Relaxed structures from a DFT study of the (110) twin boundary in monoclinic ZrO2

They can include metastable forms and reference structures, such as a clean host or a free molecule. Learned potentials proposed many of the starting structures, and made any amorphous part.

One form of the boundary (72 O and 36 Zr atoms), relaxed in r2SCAN:
108
Lattice="5.3304 0 0 -0.8422 7.2902 0 3.6622 0.6564 32.7788" pbc="T T T"
O 1.539 6.331 0.719
Zr 1.323 0.753 0.752
Zr 0.898 4.395 0.794
O 4.779 2.725 0.925
O 2.136 2.735 0.964
O 4.204 6.539 0.964
O -0.141 4.682 2.592
O 2.529 4.732 2.631
O 0.8 0.638 2.777
Zr 3.702 2.993 2.763
O 3.455 0.909 2.959
Zr 3.731 6.469 2.971
O 2.064 2.744 4.13
Zr 1.075 4.508 4.309
Zr 1.896 0.716 4.485
O 4.704 3.173 4.549
O 2.287 6.274 4.697
O 4.947 6.272 4.722
O 0.652 1.128 6.181
O 3.323 1.182 6.212
O 0.962 4.148 6.346
Zr 3.694 6.701 6.431
Zr 4.588 2.873 6.601
O 3.632 4.669 6.835
O 1.961 6.443 7.678
Zr 1.88 0.958 7.946
Zr 1.918 4.42 8.131
O 4.621 7.005 8.234
O 3.149 2.654 8.343
O 5.811 2.696 8.389
O 0.646 4.864 9.808
O 3.313 4.918 9.853
O 1.855 0.537 9.971
Zr 4.538 3.142 10.069
Zr 4.591 6.601 10.262
O 4.523 1.128 10.545
O 2.777 2.878 11.291
Zr 1.876 4.695 11.586
Zr 2.767 0.867 11.776
O 5.441 3.483 11.883
O 3.156 6.381 11.99
O 5.821 6.433 12.044
O 1.486 1.317 13.448
O 4.152 1.37 13.499
O 1.87 4.261 13.608
Zr 4.54 6.883 13.715
Zr 5.434 3.053 13.904
O 4.536 4.875 14.205
O 2.771 6.618 14.929
Zr 2.717 1.15 15.23
Zr 2.768 4.609 15.42
O 5.436 7.233 15.529
O 3.999 2.832 15.635
O 6.664 2.886 15.688
O 1.486 5.061 17.091
O 4.152 5.114 17.144
O 2.714 0.713 17.25
Zr 5.382 3.337 17.359
Zr 5.433 6.797 17.549
O 5.38 1.329 17.85
O 3.615 3.072 18.574
Zr 2.717 4.893 18.874
Zr 3.611 1.063 19.063
O 6.281 3.685 19.171
O 3.998 6.576 19.28
O 6.664 6.63 19.331
O 2.33 1.514 20.735
O 4.995 1.566 20.788
O 2.71 4.464 20.896
Zr 5.383 7.08 21.002
Zr 6.274 3.251 21.193
O 5.373 5.069 21.488
O 3.627 6.818 22.234
Zr 3.559 1.345 22.517
Zr 3.612 4.805 22.71
O 6.296 7.409 22.807
O 4.837 3.029 22.926
O 7.505 3.082 22.971
O 2.339 5.251 24.389
O 5.001 5.293 24.436
O 3.53 0.942 24.545
Zr 6.233 3.526 24.648
Zr 6.271 6.988 24.832
O 6.19 1.503 25.101
O 4.518 3.278 25.943
Zr 3.563 5.074 26.178
Zr 4.456 1.245 26.348
O 7.188 3.799 26.433
O 4.828 6.765 26.567
O 7.498 6.819 26.598
O 3.204 1.675 28.057
O 5.863 1.673 28.081
O 3.447 4.774 28.23
Zr 6.254 7.231 28.294
Zr 7.076 3.439 28.47
O 6.087 5.203 28.649
Zr 4.419 1.477 29.807
O 4.695 7.037 29.819
Zr 4.449 4.953 30.016
O 7.351 7.308 30.001
O 5.621 3.215 30.148
O 8.292 3.264 30.186
O 3.946 1.407 31.815
O 6.015 5.212 31.815
O 3.371 5.221 31.854
Zr 7.252 3.552 31.985
Zr 6.827 7.193 32.027
O 6.612 1.616 32.06

One form of the boundary (80 O and 40 Zr atoms), relaxed in r2SCAN:
120
Lattice="5.3304 0 0 -0.8422 7.2902 0 0.5484 -3.6108 36.442" pbc="T T T"
O 0.41 2.756 0.422
Zr 1.354 0.96 0.678
O 3.073 2.227 0.938
Zr 0.471 4.781 0.858
O 1.912 6.509 1.101
O -0.751 6.554 1.068
O 1.73 4.35 2.547
O 4.398 4.322 2.582
O 1.43 1.317 2.715
Zr 3.176 6.082 2.776
Zr 3.146 2.604 2.969
O 4.107 0.822 3.201
O -0.513 6.307 4.177
Zr 0.504 4.538 4.339
Zr 0.469 1.068 4.523
O 2.147 5.895 4.529
O 1.935 2.787 4.73
O 4.595 2.831 4.702
O 1.686 0.707 6.252
O 4.378 0.71 6.252
Zr 3.151 2.404 6.42
O 0.73 4.76 6.379
Zr 2.402 6.159 6.535
O 3.431 4.42 6.717
Zr 0.582 0.864 8.094
O 2.04 2.395 8.151
O 4.664 2.539 8.183
Zr -0.298 4.667 8.212
O 1.21 6.389 8.216
O 3.877 6.417 8.235
O 3.398 4.403 9.694
Zr 2.36 6.122 9.916
Zr 2.99 2.393 9.993
O 0.701 4.696 10.022
O 1.443 0.792 10.062
O 4.119 0.705 10.241
O 1.81 2.769 11.683
O 4.464 2.818 11.705
Zr 0.317 1.051 11.839
O 1.954 5.928 11.9
O 5.463 -1.023 12.142
Zr 0.361 4.522 12.07
O 3.997 0.807 13.232
Zr 3.012 2.57 13.435
Zr 3.875 -1.222 13.627
O 1.305 1.269 13.667
O 1.58 4.331 13.848
O 4.253 4.315 13.814
O 2.61 -0.805 15.299
O 5.279 -0.76 15.328
O 2.918 2.211 15.466
Zr 0.324 4.757 15.544
Zr 1.209 0.94 15.711
O 0.257 2.731 15.965
O 3.923 4.509 16.807
Zr 3.832 -0.98 17.07
Zr 3.871 2.484 17.258
O 1.256 5.052 17.344
O 5.097 0.714 17.463
O 2.431 0.759 17.504
O 2.605 2.921 18.938
O -0.061 2.965 18.979
O 3.78 -1.373 19.098
Zr 1.166 1.196 19.184
Zr 1.205 4.659 19.372
O 1.114 -0.829 19.635
O 4.78 0.948 20.477
Zr 3.828 2.74 20.731
Zr 4.712 -1.078 20.898
O 2.119 1.468 20.976
O -0.243 4.439 21.114
O 2.427 4.485 21.143
O 3.456 -0.652 22.594
O 0.783 -0.636 22.628
O 3.732 2.41 22.775
Zr 1.161 4.902 22.815
Zr 2.025 1.109 23.007
O 1.04 2.872 23.21
O -0.426 4.702 24.3
Zr 4.676 -0.843 24.371
O 3.083 -2.249 24.542
Zr 4.72 2.629 24.603
O 0.573 0.861 24.737
O 3.226 0.911 24.759
O 0.918 2.974 26.201
O 4.335 -1.017 26.42
Zr 2.047 1.286 26.449
O 3.594 2.887 26.38
Zr 2.676 -2.443 26.526
O 1.638 -0.723 26.748
O 1.16 -2.738 28.207
O 3.827 -2.71 28.226
Zr 5.335 -0.988 28.23
O 0.373 1.141 28.259
O 2.997 1.285 28.291
Zr 4.455 2.815 28.348
O 1.605 -0.74 29.725
Zr 2.635 -2.48 29.907
Zr 1.885 1.276 30.022
O 4.307 -1.081 30.063
O 0.659 2.969 30.19
O 3.35 2.972 30.19
O 0.442 0.848 31.74
O 3.102 0.893 31.712
O 2.89 -2.216 31.913
Zr 4.568 2.611 31.919
Zr 4.533 -0.858 32.103
O 5.55 -2.627 32.265
O 0.93 2.857 33.241
Zr 1.89 1.075 33.473
Zr 1.86 -2.402 33.666
O 3.607 2.363 33.727
O 3.307 -0.671 33.895
O 0.639 -0.643 33.86
O 3.125 -2.829 35.341
O 5.787 -2.875 35.374
O 1.963 1.452 35.504
Zr 4.565 -1.102 35.584
Zr 3.683 2.719 35.764
O 4.627 0.924 36.02

One form of the boundary (80 O and 40 Zr atoms), relaxed in r2SCAN:
120
Lattice="5.3304 0 0 -0.8422 7.2902 0 -0.528 3.6192 36.4451" pbc="T T T"
O 4.401 6.209 0.717
O 1.736 6.165 0.758
O 4.069 3.212 0.877
Zr 1.352 0.644 0.963
Zr 0.471 4.471 1.151
O 1.405 2.67 1.413
O 3.068 0.892 2.256
Zr 3.178 6.391 2.51
Zr 3.136 2.918 2.677
O 0.398 0.374 2.754
O 4.579 4.646 2.922
O 1.918 4.691 2.892
O 1.734 2.478 4.406
O 4.392 2.493 4.373
Zr 0.514 4.23 4.594
O 3.275 6.72 4.555
Zr 0.493 0.732 4.784
O 0.637 6.26 4.986
Zr 3.172 2.684 6.15
O 2.099 4.428 6.083
O 4.764 4.091 6.32
Zr 2.285 6.503 6.383
O 4.622 0.931 6.536
O 1.945 0.98 6.515
O 0.751 6.158 7.974
O 3.518 2.856 8.2
O 3.406 6.25 8.162
Zr -0.373 7.846 8.226
Zr -0.154 4.282 8.303
O 0.885 2.564 8.527
Zr 2.519 2.831 10.008
O 1.363 4.581 9.983
O 4.026 4.553 10.003
O 1.311 7.992 10.042
Zr 2.559 6.317 10.134
O 4.018 7.846 10.073
O 0.919 2.583 11.504
Zr -0.111 4.323 11.684
O 3.547 2.926 11.843
Zr -0.198 7.857 11.801
O 1.029 6.163 11.97
O 3.669 6.158 11.973
O 3.914 8.241 13.492
O 1.243 8.286 13.52
O -0.358 4.056 13.691
Zr 2.448 6.523 13.701
Zr 3.327 2.702 13.883
O 2.313 4.472 14.05
O 0.754 6.276 15.019
Zr -0.205 8.059 15.253
Zr 0.668 4.246 15.446
O 3.407 6.774 15.509
O 1.89 2.486 15.641
O 4.553 2.515 15.676
O 4.733 4.673 17.12
O 2.071 4.719 17.154
O -0.275 7.68 17.284
Zr 3.293 2.946 17.364
Zr 3.334 6.415 17.545
O 2.391 8.211 17.802
O 1.569 2.699 18.643
Zr 0.626 4.494 18.9
Zr 0.667 7.964 19.081
O 4.236 3.229 19.161
O -0.773 6.236 19.325
O 1.89 6.191 19.291
O -0.593 8.395 20.769
O 2.07 8.424 20.805
O 0.553 4.135 20.936
Zr 3.292 6.664 20.999
Zr 4.165 2.85 21.192
O 3.206 4.634 21.426
O 1.648 6.437 22.395
Zr 0.634 8.207 22.562
Zr 1.512 4.387 22.744
O 4.318 6.854 22.754
O 2.717 2.624 22.925
O 0.046 2.668 22.953
O 2.931 4.747 24.475
O 0.292 4.751 24.472
Zr 4.158 3.052 24.644
O 0.413 7.983 24.602
Zr 4.071 6.586 24.761
O 3.041 8.326 24.942
Zr 1.402 4.592 26.311
O 2.649 2.917 26.403
O -0.058 3.064 26.372
O -0.066 6.357 26.442
Zr 1.442 8.079 26.437
O 2.597 6.328 26.462
O 3.075 8.345 27.918
Zr 4.114 6.627 28.142
Zr 4.333 3.063 28.219
O 0.442 8.053 28.246
O 0.555 4.659 28.283
O 3.209 4.751 28.471
O 2.015 9.929 29.93
O -0.662 9.978 29.909
Zr 1.675 4.406 30.062
O -0.803 6.818 30.125
Zr 0.788 8.225 30.295
O 1.861 6.481 30.363
O 3.323 4.65 31.459
Zr 3.467 10.178 31.661
O 0.685 4.19 31.89
Zr 3.446 6.679 31.851
O 2.226 8.432 32.039
O -0.431 8.417 32.072
O -0.619 6.263 33.524
O 2.042 6.218 33.553
O 3.562 10.536 33.691
Zr 0.824 7.991 33.768
Zr 0.782 4.518 33.935
O 0.892 10.017 34.189
O 2.555 8.24 35.032
Zr 3.489 6.438 35.294
Zr 2.608 10.265 35.482
O -0.109 7.698 35.568
O -0.441 4.7 35.728
O 2.224 4.744 35.687

One form of the boundary (72 O and 36 Zr atoms), relaxed in r2SCAN:
108
Lattice="5.3304 0 0 -0.8422 7.2902 0 0 0 32.6711" pbc="T T T"
O 3.062 2.752 0.442
Zr 4.017 0.96 0.687
O 0.396 2.241 0.936
Zr 3.137 4.784 0.854
O -0.748 6.511 1.094
O 1.919 6.552 1.066
O 4.391 4.361 2.544
O 1.731 4.333 2.584
O 4.118 1.291 2.731
Zr 0.506 6.093 2.78
Zr 0.495 2.598 2.962
O 1.466 0.831 3.195
O 2.131 6.306 4.206
Zr 3.173 4.553 4.317
O -0.535 5.934 4.517
Zr 3.156 1.063 4.551
O 1.945 2.827 4.702
O 4.6 2.802 4.702
O 1.68 0.726 6.299
O 4.325 0.717 6.299
Zr 0.456 2.45 6.386
O 3.476 4.782 6.353
Zr -0.187 6.159 6.541
O 0.857 4.46 6.669
O 4.518 2.63 8.012
Zr 3.082 0.952 8.144
O 1.888 2.644 8.082
Zr 2.661 4.597 8.191
O 1.467 6.289 8.253
O 4.097 6.275 8.323
O 1.278 0.815 9.667
Zr 0.235 2.514 9.794
Zr 0.035 6.095 9.949
O 3.897 1.137 9.983
O 1.259 4.371 10.037
O 3.904 4.362 10.036
O 4.179 6.447 11.634
O 1.524 6.472 11.634
O -0.114 2.289 11.818
Zr 2.735 4.708 11.785
Zr 3.594 0.908 12.019
O 2.552 2.661 12.129
O 1.045 4.477 13.141
Zr 0.074 6.243 13.374
Zr 0.927 2.448 13.555
O 3.697 4.936 13.605
O 2.152 0.688 13.752
O 4.812 0.716 13.791
O -0.327 2.866 15.242
O 2.34 2.907 15.27
O -0.025 5.886 15.4
Zr 3.558 1.139 15.481
Zr 3.596 4.605 15.649
O 2.641 6.397 15.893
O 1.847 0.893 16.778
Zr 0.892 2.685 17.022
Zr 0.931 6.151 17.19
O 4.513 1.404 17.271
O 2.149 4.383 17.401
O 4.815 4.425 17.429
O -0.324 6.575 18.88
O 2.336 6.602 18.919
O 0.792 2.354 19.066
Zr 3.561 4.842 19.116
Zr 4.414 1.047 19.298
O 3.443 2.814 19.53
O 1.937 4.629 20.542
Zr 0.894 6.382 20.652
Zr 1.754 2.582 20.887
O 4.603 5.002 20.853
O 0.309 0.843 21.037
O 2.965 0.818 21.037
O 0.585 2.928 22.635
O 3.229 2.919 22.634
Zr 4.453 1.196 22.722
O 0.591 6.153 22.689
Zr 4.254 4.776 22.877
O 3.211 6.475 23.004
O 0.392 1.015 24.348
O 3.022 1.001 24.418
Zr 1.827 2.693 24.48
Zr 1.406 6.338 24.527
O 2.601 4.646 24.589
O -0.03 4.66 24.659
O 3.632 2.83 26.002
Zr 4.675 1.131 26.13
O 1.012 2.508 26.318
Zr 4.032 4.841 26.285
O 0.164 6.573 26.372
O 2.808 6.565 26.372
O -0.112 4.489 27.969
O 2.544 4.464 27.969
Zr 1.332 6.228 28.12
O 5.024 1.357 28.154
Zr 1.316 2.737 28.354
O 2.358 0.984 28.465
O 3.022 6.459 29.476
Zr 3.993 4.692 29.709
Zr 3.982 1.197 29.891
O 0.37 5.999 29.94
O 0.097 2.93 30.127
O 2.757 2.957 30.087
O 2.57 0.738 31.605
O 5.237 0.78 31.577
O 4.092 5.049 31.736
Zr 1.352 2.506 31.817
Zr 0.471 6.33 31.985
O 1.426 4.539 32.229

One form of the boundary (80 O and 40 Zr atoms), relaxed in r2SCAN:
120
Lattice="5.3304 0 0 -0.8422 7.2902 0 -0.4372 3.4744 36.4884" pbc="T T T"
O 0.032 6.415 0.372
Zr 0.938 4.599 0.67
Zr 0.89 1.138 0.844
O 2.695 5.816 0.963
O 2.324 2.86 1.114
O 4.991 2.913 1.068
O 2.162 0.685 2.521
O 4.83 0.638 2.576
O 0.952 5.017 2.695
Zr 3.602 2.415 2.785
Zr 2.709 6.239 2.994
O 3.62 4.429 3.266
O 0 2.668 4.058
Zr 0.929 0.854 4.291
Zr 0.037 4.698 4.507
O 2.662 2.109 4.57
O 4.141 6.466 4.724
O 1.478 6.417 4.762
O 1.295 4.264 6.179
O 1.005 1.218 6.335
O 3.977 4.259 6.255
Zr 2.717 5.988 6.478
Zr 2.684 2.503 6.592
O 3.672 0.684 6.853
O 4.403 6.221 7.896
Zr 0.023 4.401 7.989
Zr 0.101 0.989 8.151
O 4.092 2.666 8.189
O 1.694 5.722 8.278
O 1.474 2.778 8.363
O 0.721 8.06 9.849
O 3.386 8.038 9.906
O 4.666 4.12 10.01
Zr 2.961 2.665 10.088
Zr 2.007 6.42 10.226
O 2.032 4.361 10.592
O 0.451 6.177 11.532
Zr -0.628 7.928 11.636
Zr 0.274 4.089 11.827
O 4.129 2.421 11.943
O 3.111 6.575 11.938
O 1.474 2.322 11.987
O 4.361 4.503 13.503
O 1.694 4.557 13.546
Zr 2.903 2.79 13.71
O -0.69 7.587 13.686
Zr 2.964 6.256 13.96
O 1.996 8.053 14.147
O 1.198 2.542 15.007
Zr 0.256 4.331 15.268
O 3.847 3.075 15.53
Zr 0.295 7.812 15.454
O 1.522 6.041 15.67
O 4.191 6.077 15.715
O 4.354 8.245 17.136
O 1.691 8.293 17.179
O 0.211 3.932 17.293
Zr 2.914 6.523 17.397
Zr 3.802 2.691 17.567
O 2.877 4.5 17.842
O 1.174 6.264 18.646
Zr 0.249 8.074 18.922
Zr 1.137 4.242 19.091
O 3.84 6.833 19.196
O 2.361 2.472 19.309
O -0.303 2.519 19.353
O -0.139 4.687 20.774
O 2.529 4.724 20.818
Zr 3.756 2.953 21.034
O 0.204 7.689 20.958
Zr 3.795 6.433 21.22
O 2.853 8.222 21.481
O 2.056 2.712 22.342
Zr 1.087 4.508 22.528
O 4.741 3.178 22.802
Zr 1.148 7.975 22.779
O 2.357 6.208 22.942
O -0.31 6.261 22.986
O -0.078 8.344 24.545
O 2.577 8.442 24.501
O 0.94 4.19 24.551
Zr 3.777 6.676 24.661
Zr 4.679 2.837 24.852
O 3.6 4.588 24.957
O 2.019 6.403 25.897
Zr 2.044 4.345 26.262
Zr 1.09 8.1 26.4
O -0.615 6.645 26.478
O 0.666 2.727 26.582
O 3.331 2.705 26.639
O 2.577 7.987 28.125
O 2.357 5.042 28.211
O -0.041 8.099 28.299
Zr 3.95 9.776 28.338
Zr 4.029 6.364 28.499
O -0.352 4.543 28.593
O 0.38 10.081 29.635
Zr 1.367 8.262 29.896
Zr 1.334 4.777 30.01
O 0.074 6.506 30.233
O 3.046 9.547 30.153
O 2.757 6.501 30.309
O 2.574 4.348 31.726
O -0.09 4.299 31.764
O 1.39 8.656 31.918
Zr 4.014 6.067 31.981
Zr 3.122 9.911 32.198
O 4.051 8.097 32.43
O 0.431 6.336 33.223
Zr 1.342 4.526 33.495
Zr 0.449 8.349 33.704
O 3.099 5.748 33.793
O -0.779 10.127 33.912
O 1.889 10.08 33.968
O -0.94 7.852 35.42
O 1.727 7.904 35.375
O 1.356 4.949 35.525
Zr 3.162 9.627 35.644
Zr 3.114 6.166 35.819
O 4.019 4.35 36.117

The boundary's supercell (240 O and 120 Zr atoms), relaxed in r2SCAN:
360
Lattice="9.8187 7.2902 0 -6.1726 7.2902 0 0.5484 -3.6108 36.442" pbc="T T T"
O 0.41 2.756 0.422
O -0.432 10.046 0.421
O 4.898 10.046 0.422
Zr 1.354 0.961 0.678
Zr 0.511 8.251 0.678
Zr 5.842 8.25 0.678
O 3.074 2.226 0.938
Zr 0.471 4.782 0.859
Zr 5.802 4.781 0.859
O 2.232 9.517 0.938
O 7.562 9.517 0.938
Zr 4.96 12.071 0.858
O -3.419 6.509 1.102
O 1.912 6.509 1.102
O 7.243 6.509 1.101
O -0.751 6.555 1.069
O 4.58 6.554 1.069
O 3.738 13.844 1.069
O -3.6 4.351 2.547
O 1.73 4.35 2.547
O 0.888 11.641 2.546
O -0.933 4.323 2.582
O 4.398 4.322 2.582
O 3.556 11.613 2.582
O 1.429 1.318 2.715
O 0.587 8.609 2.714
O 5.917 8.608 2.715
Zr -2.154 6.082 2.776
Zr 3.177 6.082 2.776
Zr 8.507 6.082 2.776
Zr -2.184 2.605 2.969
Zr 3.146 2.605 2.969
Zr 2.304 9.895 2.969
O -2.066 8.113 3.202
O 3.264 8.112 3.202
O 8.595 8.113 3.202
O -0.512 6.308 4.175
O 4.818 6.308 4.176
O 3.977 13.598 4.176
Zr 0.504 4.538 4.339
Zr 5.835 4.539 4.339
Zr 4.993 11.829 4.339
Zr 0.469 1.069 4.523
O -3.182 5.895 4.53
O 2.149 5.894 4.53
O 7.479 5.895 4.529
Zr -0.373 8.359 4.522
Zr 4.957 8.359 4.523
O -0.735 2.832 4.702
O 1.935 2.788 4.73
O -1.578 10.122 4.703
O 1.093 10.078 4.73
O 3.753 10.122 4.703
O 6.424 10.078 4.73
O -0.952 0.711 6.252
O 1.688 0.707 6.251
O -1.793 8.001 6.252
O 0.846 7.997 6.252
O 3.537 8.001 6.253
O 6.176 7.997 6.252
Zr -2.178 2.404 6.421
Zr 3.152 2.404 6.42
O 0.729 4.762 6.379
O 6.059 4.762 6.379
Zr 2.31 9.694 6.42
O 5.217 12.052 6.379
Zr -2.929 6.16 6.536
Zr 2.402 6.16 6.536
Zr 7.733 6.16 6.537
O -1.899 4.42 6.718
O 3.431 4.42 6.718
O 2.588 11.71 6.718
Zr 0.582 0.864 8.094
Zr -0.26 8.154 8.094
Zr 5.07 8.155 8.094
O 2.041 2.394 8.151
O -0.666 2.54 8.182
Zr -0.298 4.668 8.212
Zr 5.033 4.667 8.213
O -4.12 6.391 8.217
O -1.453 6.418 8.237
O 1.21 6.39 8.217
O 3.878 6.417 8.237
O 6.541 6.39 8.217
O 9.208 6.417 8.236
O 1.199 9.685 8.151
O 6.529 9.685 8.151
O -1.508 9.829 8.183
O 3.822 9.83 8.183
Zr 4.191 11.957 8.212
O -1.931 4.403 9.695
O 3.399 4.403 9.695
O 2.558 11.693 9.695
Zr -2.969 6.122 9.917
Zr 2.361 6.122 9.917
Zr 7.692 6.122 9.917
Zr -2.341 2.394 9.994
Zr 2.989 2.394 9.994
O -4.628 4.696 10.022
O 0.702 4.697 10.022
O 6.033 4.696 10.022
Zr 2.147 9.684 9.993
O 1.441 0.794 10.062
O 0.599 8.084 10.062
O 5.929 8.085 10.062
O -1.213 0.707 10.241
O -2.055 7.996 10.243
O 3.276 7.997 10.242
O -0.867 2.818 11.706
O 1.811 2.77 11.684
O 4.464 2.819 11.706
O 0.968 10.06 11.684
O 3.621 10.109 11.706
O 6.299 10.06 11.684
Zr 0.316 1.051 11.839
Zr -0.526 8.341 11.839
Zr 4.804 8.341 11.84
O -3.378 5.93 11.9
O 1.953 5.929 11.899
O 7.283 5.93 11.9
O 0.131 -1.023 12.141
Zr 0.36 4.522 12.07
Zr 5.691 4.522 12.071
O -0.711 6.267 12.141
O 4.619 6.267 12.141
Zr 4.849 11.812 12.071
O -1.334 0.808 13.233
O -2.175 8.098 13.234
O 3.154 8.098 13.233
Zr -2.318 2.57 13.436
Zr 3.012 2.57 13.436
Zr 2.169 9.86 13.436
Zr -2.298 6.068 13.626
Zr 3.032 6.068 13.626
Zr 8.363 6.068 13.627
O 1.304 1.269 13.667
O 0.462 8.56 13.667
O 5.793 8.56 13.667
O -3.75 4.332 13.848
O -1.078 4.316 13.815
O 1.58 4.332 13.848
O 4.252 4.316 13.814
O 6.91 4.332 13.848
O 3.41 11.607 13.815
O -0.051 -0.759 15.329
O -3.563 6.486 15.299
O -0.894 6.531 15.329
O 1.768 6.485 15.299
O 4.437 6.531 15.328
O 7.098 6.486 15.299
O -2.414 2.213 15.467
O 2.916 2.214 15.467
Zr -5.006 4.757 15.544
Zr 0.324 4.758 15.544
Zr 5.654 4.758 15.544
O 2.074 9.504 15.467
Zr 1.208 0.939 15.711
Zr 0.366 8.23 15.711
Zr 5.696 8.23 15.711
O 0.256 2.731 15.964
O 5.585 2.731 15.964
O 4.744 10.022 15.964
O -1.407 4.509 16.809
O 3.924 4.51 16.809
O 3.082 11.799 16.809
Zr -2.34 6.31 17.07
Zr 2.99 6.31 17.07
Zr 8.32 6.31 17.07
Zr -1.46 2.483 17.258
Zr 3.871 2.483 17.257
O -4.073 5.051 17.344
O 1.257 5.051 17.344
O 6.588 5.051 17.344
Zr 3.028 9.774 17.258
O -0.233 0.715 17.463
O 2.431 0.759 17.504
O -1.076 8.005 17.463
O 1.589 8.049 17.504
O 4.255 8.005 17.463
O 6.92 8.049 17.504
O -2.725 2.92 18.938
O 2.606 2.921 18.938
O 1.763 10.21 18.938
O -0.06 2.965 18.979
O 5.27 2.964 18.979
O 4.428 10.255 18.979
O -2.393 5.919 19.098
O 2.937 5.919 19.098
O 8.268 5.918 19.098
Zr 1.166 1.196 19.184
Zr 0.324 8.486 19.185
Zr 5.654 8.486 19.184
Zr -4.126 4.66 19.372
Zr 1.205 4.659 19.372
Zr 6.535 4.66 19.372
O 1.113 -0.83 19.633
O 0.271 6.46 19.633
O 5.601 6.46 19.633
O -0.55 0.948 20.478
O -1.391 8.238 20.478
O 3.939 8.238 20.478
Zr -1.502 2.74 20.731
Zr 3.829 2.74 20.731
Zr 2.987 10.03 20.731
Zr -1.46 6.212 20.898
Zr 3.87 6.212 20.898
Zr 9.201 6.212 20.898
O 2.121 1.466 20.975
O 1.279 8.756 20.975
O 6.609 8.756 20.975
O -0.242 4.439 21.114
O 5.088 4.439 21.113
O -2.903 4.484 21.143
O 2.427 4.484 21.143
O 7.757 4.484 21.143
O 4.246 11.729 21.113
O 0.784 -0.637 22.627
O -2.716 6.637 22.594
O 2.615 6.637 22.594
O 7.945 6.637 22.594
O -0.058 6.653 22.628
O 5.273 6.653 22.627
O -1.598 2.409 22.775
O 3.732 2.41 22.775
Zr -4.168 4.902 22.815
Zr 1.162 4.902 22.816
Zr 6.492 4.902 22.816
O 2.89 9.7 22.775
Zr 2.025 1.109 23.006
Zr 1.183 8.399 23.006
Zr 6.513 8.399 23.006
O 1.04 2.871 23.209
O 6.37 2.871 23.208
O 5.528 10.162 23.209
O -0.425 4.702 24.301
O 4.905 4.702 24.301
O 4.064 11.993 24.301
Zr -0.654 -0.843 24.371
Zr -1.496 6.448 24.371
Zr 3.834 6.447 24.372
O -3.088 5.04 24.542
O 2.242 5.04 24.543
O 7.572 5.04 24.542
Zr -0.61 2.629 24.602
Zr 4.72 2.628 24.603
Zr 3.878 9.919 24.603
O 0.573 0.861 24.736
O -0.269 8.151 24.736
O 5.061 8.151 24.736
O -2.105 0.909 24.758
O 3.226 0.91 24.758
O 2.384 8.2 24.758
O 0.919 2.973 26.2
O 6.249 2.973 26.199
O 5.407 10.263 26.201
Zr 2.047 1.286 26.449
O -1.735 2.885 26.38
O 3.595 2.886 26.38
O -1.839 6.273 26.42
O 3.492 6.273 26.42
O 8.822 6.273 26.42
Zr 1.205 8.576 26.448
Zr 6.536 8.576 26.448
O 2.753 10.176 26.38
Zr -3.498 4.848 26.525
Zr 1.833 4.848 26.525
Zr 7.164 4.848 26.525
O 1.637 -0.724 26.747
O 0.795 6.567 26.747
O 6.125 6.566 26.747
Zr 0.004 -0.988 28.23
O -5.013 4.552 28.206
O -2.347 4.579 28.225
O 0.317 4.552 28.205
O 2.984 4.58 28.225
O 5.647 4.552 28.205
O 8.314 4.579 28.225
Zr -0.838 6.302 28.229
Zr 4.492 6.302 28.229
O 0.372 1.14 28.259
O 5.702 1.14 28.259
O -2.335 1.284 28.291
O 2.996 1.285 28.291
Zr -0.876 2.815 28.348
Zr 4.454 2.815 28.348
O 4.86 8.43 28.26
O 2.153 8.575 28.291
Zr 3.612 10.106 28.348
O 1.606 -0.741 29.724
O 0.764 6.55 29.724
O 6.094 6.549 29.724
Zr -3.538 4.81 29.905
Zr 1.793 4.81 29.906
Zr 7.123 4.809 29.906
Zr 1.885 1.275 30.022
Zr 1.043 8.565 30.022
Zr 6.373 8.565 30.021
O -1.023 -1.082 30.063
O -1.865 6.208 30.063
O 3.466 6.208 30.063
O -1.981 2.972 30.19
O 0.658 2.969 30.189
O 3.349 2.972 30.19
O 5.988 2.969 30.19
O 2.507 10.263 30.191
O 5.146 10.259 30.19
O 0.442 0.848 31.739
O 5.772 0.848 31.739
O -2.229 0.892 31.712
O 3.101 0.892 31.712
O 4.93 8.138 31.74
O 2.259 8.182 31.712
Zr -0.763 2.611 31.919
Zr 4.568 2.611 31.92
O -3.284 5.074 31.912
O 2.046 5.075 31.912
O 7.377 5.075 31.912
Zr 3.726 9.901 31.919
Zr -0.798 -0.859 32.103
Zr -1.64 6.431 32.103
Zr 3.69 6.431 32.103
O 0.218 -2.628 32.266
O -0.624 4.662 32.266
O 4.706 4.662 32.267
O -4.401 2.857 33.24
O 0.93 2.857 33.24
O 6.261 2.857 33.239
Zr 1.89 1.075 33.473
Zr 1.048 8.365 33.473
Zr 6.379 8.365 33.473
O -1.723 2.362 33.727
O 3.608 2.36 33.728
Zr -4.312 4.888 33.666
Zr 1.018 4.888 33.666
Zr 6.348 4.888 33.666
O 2.765 9.651 33.727
O 3.306 -0.672 33.895
O 0.639 -0.643 33.86
O -0.204 6.647 33.86
O 2.464 6.619 33.895
O 5.127 6.647 33.86
O 7.795 6.619 33.895
O -3.048 4.46 35.341
O 2.283 4.461 35.34
O 7.613 4.461 35.34
O 0.457 -2.875 35.373
O -0.385 4.415 35.373
O 4.945 4.415 35.373
O -3.367 1.452 35.504
O 1.963 1.453 35.504
O 1.12 8.744 35.504
Zr -0.765 -1.102 35.584
Zr -1.608 6.188 35.583
Zr 3.723 6.188 35.583
Zr -1.647 2.719 35.764
Zr 3.683 2.719 35.764
Zr 2.841 10.009 35.764
O -0.704 0.924 36.02
O 4.626 0.923 36.021
O 3.785 8.214 36.02
